YNi6Ge6 (P6/mmm)

The starting structure is a guess, made by putting other elements into another crystal's structure, and relaxing or resizing it with learned potentials.

We optimised the atoms and lattice with plane-wave r2SCAN, keeping the symmetry. We then ran the hybrid HSE06 on the result. For comparison we relaxed it with PBEsol and the machine-learned potential PET-OMat-S.

Computing times, on virtual CPUs of a shared Intel Xeon server
Method | k-points | One run
r2SCAN | 8×8×4 | 85 s on 1 CPU
PBEsol | 8×8×4 | 68 s on 1 CPU
r2SCAN+rVV10 | 8×8×4 | 72 s on 1 CPU
HSE06 | 8×8×4 | 55 s on 12 CPUs
HISS | 8×8×4 | 62 s on 12 CPUs
PET-OMat-S | n/a | under 1 s on 1 CPU
One run is the wall time to compute the 13-atom cell from scratch, at fixed geometry with those k-points, plus any analysis of its bands, orbitals and charges, which differs between methods.

The properties listed below are for a state with no moment on Ni. HSE06 tends to make a metal's bands too wide and its moments too large, so a GGA is often nearer to measurement. The density of states is a broadened average over interpolated bands, and can be 20% or more from the value at the Fermi level itself.

Property | r2SCAN | HSE06 | PBEsol | PET-OMat-S
Formation energy (eV/atom) | −0.354 | n/a | −0.469 | −0.385
Volume per atom (Å³) | 13.67 | n/a | 13.46 | 14.05
Bulk modulus (GPa) | n/a | n/a | 156 | 130
Density of states within 0.4 eV of E_F (states/eV per atom) | 0.50 | 0.33 | 0.53 | n/a
Shear modulus (GPa) | n/a | n/a | 71 | 52
Debye temperature from elasticity (K) | n/a | n/a | 408 | 352
Highest phonon at Γ (cm⁻¹) | n/a | n/a | 326 | 303

It has no band gap in r2SCAN. It has none in HSE06 or HISS either.

At 0 K, PBEsol finds no imaginary vibration at the zone centre, though PET-OMat-S finds it unstable, with imaginary vibration at the zone centre (down to 49i cm⁻¹).

The crystal is hexagonal, P6/mmm (No. 191), with a = 5.124 Å, c = 7.814 Å. Its sites are Ni 6i (0, 1/2, 0.251); Ge 2c (1/3, 2/3, 0), 2d (1/3, 2/3, 1/2), 2e (0, 0, 0.345); Y 1a (0, 0, 0).